Relaxed point defects in Bi2OS2 (P4/nmm)

Each is one defect in a periodic cell, named by the atoms that it adds and removes. Nearby atoms may have rearranged, and its site needn't be the most stable one. Unless it was free, the lattice is the bulk crystal's, which may come from another functional.

One interstitial Zn atom (Bi32O16S32Zn, charge +2), loosely relaxed in r2SCAN+rVV10:
81
Lattice="7.896 7.896 0 -7.896 7.896 0 0 0 13.9119" pbc="T T T"
Bi -2.805 8.882 1.051
Bi 0.922 0.987 1.152
Bi -2.919 4.923 1.201
Bi 0.978 4.95 1.194
Bi 1.041 8.882 1.22
Bi 4.938 8.882 1.232
Bi -2.919 12.842 1.201
Bi 0.978 12.815 1.194
S -1.001 2.959 2.571
S -0.971 6.903 2.557
S 2.972 6.909 2.564
S 6.895 6.911 2.571
S -0.971 10.863 2.556
S 2.972 10.857 2.564
S 2.946 3.073 2.833
S -4.951 6.797 2.834
Zn -4.515 8.883 3.445
Bi -1.031 6.93 5.049
Bi -1.03 10.837 5.049
Bi -0.96 2.92 5.075
Bi 2.956 6.977 5.066
Bi 6.936 6.95 5.076
Bi 2.956 10.789 5.066
S -6.827 8.883 5.435
S -3.092 8.883 5.365
S 0.911 8.883 5.448
Bi 2.897 3.201 5.492
S -2.97 4.869 5.515
S 0.938 5.016 5.531
S 4.926 5.002 5.515
Bi -4.999 6.669 5.492
S 4.96 8.883 5.463
S 0.938 12.75 5.532
S -0.98 2.954 8.406
S -1.017 6.916 8.394
S 2.954 6.911 8.408
S 6.916 6.916 8.406
S -1.017 10.85 8.395
S 2.954 10.855 8.408
S 2.948 2.992 8.48
S -4.948 6.878 8.48
Bi 0.958 0.987 8.804
Bi -2.942 4.904 8.804
Bi 0.965 4.968 8.811
Bi 4.954 4.967 8.803
Bi -2.938 8.882 8.814
Bi 0.997 8.882 8.758
Bi 4.929 8.882 8.778
Bi 0.965 12.799 8.811
S -2.931 4.931 11.311
S 1.002 4.932 11.316
S -6.908 8.883 11.303
S -2.921 8.883 11.298
S 1.011 8.883 11.278
S 4.951 8.883 11.296
S -2.931 12.835 11.311
S 1.002 12.833 11.316
Bi -0.987 2.962 12.597
Bi -4.923 6.913 12.644
Bi -0.925 6.875 12.561
Bi 2.99 6.901 12.625
Bi -4.923 10.852 12.644
Bi -0.925 10.89 12.561
Bi 2.99 10.864 12.625
Bi -0.987 14.803 12.597
O -0.924 8.882 13.824
O -0.987 0.987 13.875
O 0.992 2.949 13.877
O -2.946 2.967 13.881
O -0.966 4.931 13.874
O 2.979 4.908 13.901
O -4.917 4.961 13.902
O -6.904 6.921 13.877
O -2.921 6.914 13.851
O 1.006 6.897 13.872
O 4.95 6.903 13.881
O -4.908 8.883 13.91
O 2.977 8.883 13.878
O -2.921 10.851 13.851
O 1.006 10.868 13.873
O -0.966 12.834 13.874

One interstitial Zn atom (Bi32O16S32Zn), loosely relaxed in r2SCAN+rVV10:
81
Lattice="7.896 7.896 0 -7.896 7.896 0 0 0 13.9119" pbc="T T T"
O -4.937 4.948 0.017
O 2.957 4.909 0.02
O 0.988 6.902 0.004
O 4.931 6.899 0.003
O -4.936 8.869 0.034
O 2.96 8.887 0.003
Bi 0.883 0.988 1.182
Bi 0.956 4.939 1.25
Bi -2.858 8.884 1.184
Bi -2.945 4.91 1.257
Bi 1.008 8.874 1.281
Bi 4.914 8.875 1.279
Bi -2.929 12.835 1.253
Bi 0.969 12.807 1.256
S -0.988 2.951 2.581
S -0.959 6.91 2.58
S 2.952 6.931 2.595
S 6.869 6.907 2.578
S -1.003 10.851 2.579
S 2.957 10.887 2.589
S -4.94 6.689 2.805
S -4.942 10.846 2.861
Zn -4.944 8.743 3.703
Bi -0.831 2.889 5.115
Bi -0.983 7.031 5.116
Bi 6.92 7.019 5.115
Bi 2.961 7.068 5.124
Bi -1.136 10.78 5.117
Bi 2.96 10.978 5.133
S -6.695 8.726 5.429
S -3.195 8.719 5.439
Bi 2.967 3.204 5.534
S 4.869 5.071 5.536
Bi -4.932 6.28 5.462
S 0.993 9.093 5.493
S 4.932 9.083 5.503
S -2.544 4.929 5.572
S 1.05 5.071 5.551
S 0.563 12.809 5.579
S -0.909 2.953 8.434
S -0.981 6.948 8.441
S 2.976 6.959 8.443
S 6.919 6.962 8.442
S -1.045 10.842 8.44
S 2.964 10.903 8.433
S 2.978 3.016 8.54
S -4.927 6.822 8.47
Bi -2.923 4.924 8.801
Bi 0.978 4.988 8.814
Bi 4.95 4.99 8.812
Bi -6.909 8.871 8.811
Bi -2.957 8.868 8.813
Bi 0.988 8.915 8.774
Bi 4.933 8.918 8.776
Bi 0.947 12.821 8.796
S -2.933 4.927 11.322
S 0.992 4.942 11.33
S 4.944 4.945 11.325
S -6.913 8.873 11.308
S -2.944 8.874 11.31
S 0.997 8.894 11.299
S 4.937 8.895 11.301
S 0.968 12.823 11.321
Bi -1.021 2.967 12.625
Bi -0.973 6.888 12.633
Bi 6.888 6.888 12.632
Bi -0.959 10.864 12.628
Bi -4.938 6.909 12.693
Bi 2.959 6.894 12.676
Bi -4.938 10.846 12.69
Bi 2.957 10.855 12.67
O 0.978 2.942 13.904
O -2.958 2.967 13.901
O -0.973 4.929 13.908
O -2.944 6.904 13.898
O -0.968 8.88 13.886
O 6.886 8.88 13.886
O -2.955 10.842 13.905
O 0.981 10.863 13.901
O -1.002 12.826 13.908
O 0.967 14.802 13.896

One interstitial Zn atom (Bi32O16S32Zn, charge +1, atomic moments summing to 0.7 μB), loosely relaxed in r2SCAN+rVV10:
81
Lattice="7.896 7.896 0 -7.896 7.896 0 0 0 13.9119" pbc="T T T"
O 2.96 4.912 0.021
O -4.936 4.954 0.023
O 0.987 6.899 -0.001
O -4.935 8.878 0.032
O 2.96 8.882 0.002
Bi 0.884 0.985 1.162
Bi -2.938 4.923 1.247
Bi 0.96 4.94 1.244
Bi -2.859 8.881 1.165
Bi -2.935 12.837 1.244
Bi 0.962 12.819 1.247
Bi 1.008 8.88 1.266
Bi 4.913 8.88 1.265
S -1.004 2.96 2.589
S -0.978 6.901 2.59
S 2.955 6.913 2.596
S 6.888 6.901 2.59
S 2.956 10.848 2.593
S -0.982 10.857 2.589
S 2.955 3.073 2.85
S -4.942 6.766 2.852
Zn -4.944 8.867 3.601
Bi -0.902 2.924 5.107
Bi -1.044 6.955 5.109
Bi 2.963 6.977 5.106
Bi -1.061 10.814 5.108
Bi 2.963 10.823 5.102
Bi -0.918 14.845 5.108
S -6.699 8.858 5.409
S -3.19 8.858 5.413
Bi 2.962 3.233 5.547
S -2.821 4.874 5.547
S 5.001 5.021 5.545
S 0.997 8.923 5.486
S 4.929 8.923 5.488
S 0.916 5.029 5.551
Bi -4.934 6.599 5.554
S 0.841 12.761 5.554
S -0.951 2.957 8.436
S -0.996 6.932 8.436
S 2.969 6.928 8.439
S 6.933 6.936 8.434
S -1.008 10.854 8.439
S 2.967 10.871 8.443
S 2.972 3.008 8.526
S -4.925 6.871 8.525
Bi 0.969 0.987 8.824
Bi -2.934 4.915 8.822
Bi 0.966 4.978 8.821
Bi 4.955 4.979 8.823
Bi -2.943 8.882 8.826
Bi 0.99 8.889 8.79
Bi 4.927 8.89 8.791
Bi 0.957 12.811 8.821
S 0.977 0.987 11.32
S -2.94 4.929 11.334
S 0.984 4.938 11.336
S -2.937 8.882 11.322
S 0.997 8.885 11.308
S 4.935 8.885 11.309
S -2.945 12.835 11.335
S 0.977 12.826 11.335
Bi -1.018 2.97 12.623
Bi -0.962 6.888 12.625
Bi 6.881 6.889 12.624
Bi -0.959 10.866 12.624
Bi -4.936 6.908 12.686
Bi 2.959 6.895 12.667
Bi -4.936 10.849 12.685
Bi 2.959 10.86 12.669
O 0.972 2.95 13.9
O -2.963 2.965 13.91
O -0.985 4.931 13.908
O -2.946 6.911 13.901
O 4.933 6.899 13.91
O -0.963 8.88 13.887
O 6.884 8.88 13.887
O -2.947 10.847 13.902
O 0.986 10.861 13.909
O -0.989 12.829 13.908
O 0.971 14.808 13.9
